Relaxed structures: ErSb on BeTe(110)

The contact is strained to fit the semiconductor's face, in one or more orientations, and the learned potential PET-MAD chose the terminations. DFT then relaxed each cell, with the semiconductor's middle held.

A periodic cell with two interfaces (Be45Er25Sb20Te53), relaxed in r2SCAN:
143
Lattice="-8.0047 0 0 -4.0024 -11.3204 0 -1.6407 -0.172 42.4433" pbc="T T T"
Be -10.006 -8.49 0
Be -6.004 -8.49 0
Te -8.005 -7.075 0
Te -4.002 -7.075 0
Be -6.003 -2.83 0
Be -2.001 -2.83 0
Te -8.005 -1.415 0
Te -4.002 -1.415 0
Be -12.007 -11.32 2.001
Be -8.005 -11.32 2.001
Te -10.006 -9.905 2.001
Te -6.003 -9.905 2.001
Be -8.005 -5.66 2.001
Be -4.002 -5.66 2.001
Te -6.003 -4.245 2.001
Te -2.001 -4.245 2.001
Be -10.006 -8.49 4.002
Be -6.004 -8.49 4.002
Te -8.005 -7.075 4.002
Te -4.002 -7.075 4.002
Be -6.003 -2.83 4.002
Be -2.001 -2.83 4.002
Te -8.005 -1.415 4.002
Te -4.002 -1.415 4.002
Be -12.007 -11.32 6.003
Be -8.005 -11.32 6.003
Te -10.006 -9.905 6.003
Te -6.003 -9.905 6.003
Be -8.005 -5.66 6.003
Be -4.002 -5.66 6.003
Te -6.003 -4.245 6.003
Te -2.001 -4.245 6.003
Te -4.005 -7.151 7.975
Te -8.007 -7.136 8.025
Be -6.006 -2.794 7.978
Be -2.008 -2.727 7.961
Te -7.997 -1.357 8.014
Te -4.019 -1.356 7.983
Be -10.008 -8.556 8.119
Be -6.004 -8.534 8.082
Be -4.057 -5.541 9.748
Be -7.986 -5.495 9.806
Te -5.997 -4.155 9.919
Te -2.035 -4.202 9.863
Be -8.01 -11.301 10.006
Be -12.024 -11.341 10.081
Te -10.014 -9.885 10.301
Te -6.003 -9.903 10.283
Te -3.909 -1.514 11.938
Te -3.906 -6.548 11.979
Te -8.058 -1.696 12.024
Te -8.081 -6.336 12.134
Er -1.988 -3.978 12.993
Er -5.901 -11.089 13.39
Er -9.909 -8.303 13.36
Er -5.918 -1.71 14.038
Er -5.892 -6.293 14.08
Sb -11.209 -10.647 15.258
Sb -7.207 -8.706 15.254
Sb -3.082 -1.815 15.443
Sb -3.077 -6.254 15.466
Sb -7.225 -3.999 15.458
Er -8.497 -10.826 17.062
Er -4.498 -8.536 17.064
Er -8.513 -6.323 17.113
Er -4.448 -4.021 17.101
Er -8.514 -1.716 17.117
Sb -5.84 -10.79 18.794
Sb -9.839 -8.573 18.794
Sb -5.835 -6.292 18.8
Sb -9.816 -4.02 18.808
Sb -5.833 -1.743 18.798
Er -11.18 -10.815 20.511
Er -7.18 -8.543 20.51
Er -3.171 -6.289 20.518
Er -7.169 -4.018 20.51
Er -3.171 -1.75 20.521
Sb -8.514 -10.807 22.211
Sb -4.513 -8.55 22.209
Sb -8.521 -6.279 22.207
Sb -4.511 -4.018 22.189
Sb -8.52 -1.755 22.209
Er -5.855 -10.816 23.937
Er -9.858 -8.538 23.934
Er -5.854 -6.285 23.937
Er -9.858 -4.017 23.942
Er -5.852 -1.75 23.938
Sb -11.183 -10.8 25.595
Sb -7.184 -8.556 25.591
Sb -3.218 -6.271 25.612
Sb -7.174 -4.019 25.567
Sb -3.219 -1.762 25.615
Er -8.545 -6.343 27.336
Er -4.55 -4.013 27.349
Er -8.53 -1.703 27.336
Er -8.521 -10.766 27.4
Er -4.51 -8.577 27.406
Te -5.887 -10.819 28.866
Te -9.891 -8.543 28.895
Te -9.678 -4.017 28.922
Te -5.989 -6.112 29.066
Te -6.005 -1.958 29.115
Be -7.303 -4.024 29.721
Te -11.663 -9.981 32.314
Te -7.661 -9.965 32.317
Te -7.605 -4.415 32.299
Te -3.639 -4.327 32.307
Be -9.658 -11.108 32.89
Be -5.662 -11.107 32.893
Be -5.573 -5.553 32.866
Be -9.679 -5.517 32.855
Be -11.643 -8.705 34.396
Be -7.652 -8.698 34.399
Te -9.645 -7.265 34.447
Be -7.638 -2.98 34.407
Be -3.642 -3.04 34.405
Te -9.653 -1.607 34.427
Te -5.635 -1.603 34.429
Te -5.64 -7.286 34.459
Te -11.647 -10.077 36.44
Te -7.644 -10.077 36.44
Be -9.645 -5.832 36.44
Be -5.643 -5.832 36.44
Te -7.644 -4.417 36.44
Te -3.642 -4.417 36.44
Be -5.643 -0.172 36.44
Be -1.641 -0.172 36.44
Be -11.647 -8.662 38.441
Be -7.644 -8.662 38.441
Te -9.645 -7.247 38.441
Te -5.643 -7.247 38.441
Be -7.644 -3.002 38.441
Be -3.642 -3.002 38.441
Te -9.645 -1.587 38.441
Te -5.643 -1.587 38.441
Te -11.647 -10.077 40.442
Te -7.644 -10.077 40.442
Be -9.645 -5.832 40.442
Be -5.643 -5.832 40.442
Te -7.644 -4.417 40.442
Te -3.642 -4.417 40.442
Be -5.643 -0.172 40.442
Be -1.641 -0.172 40.442
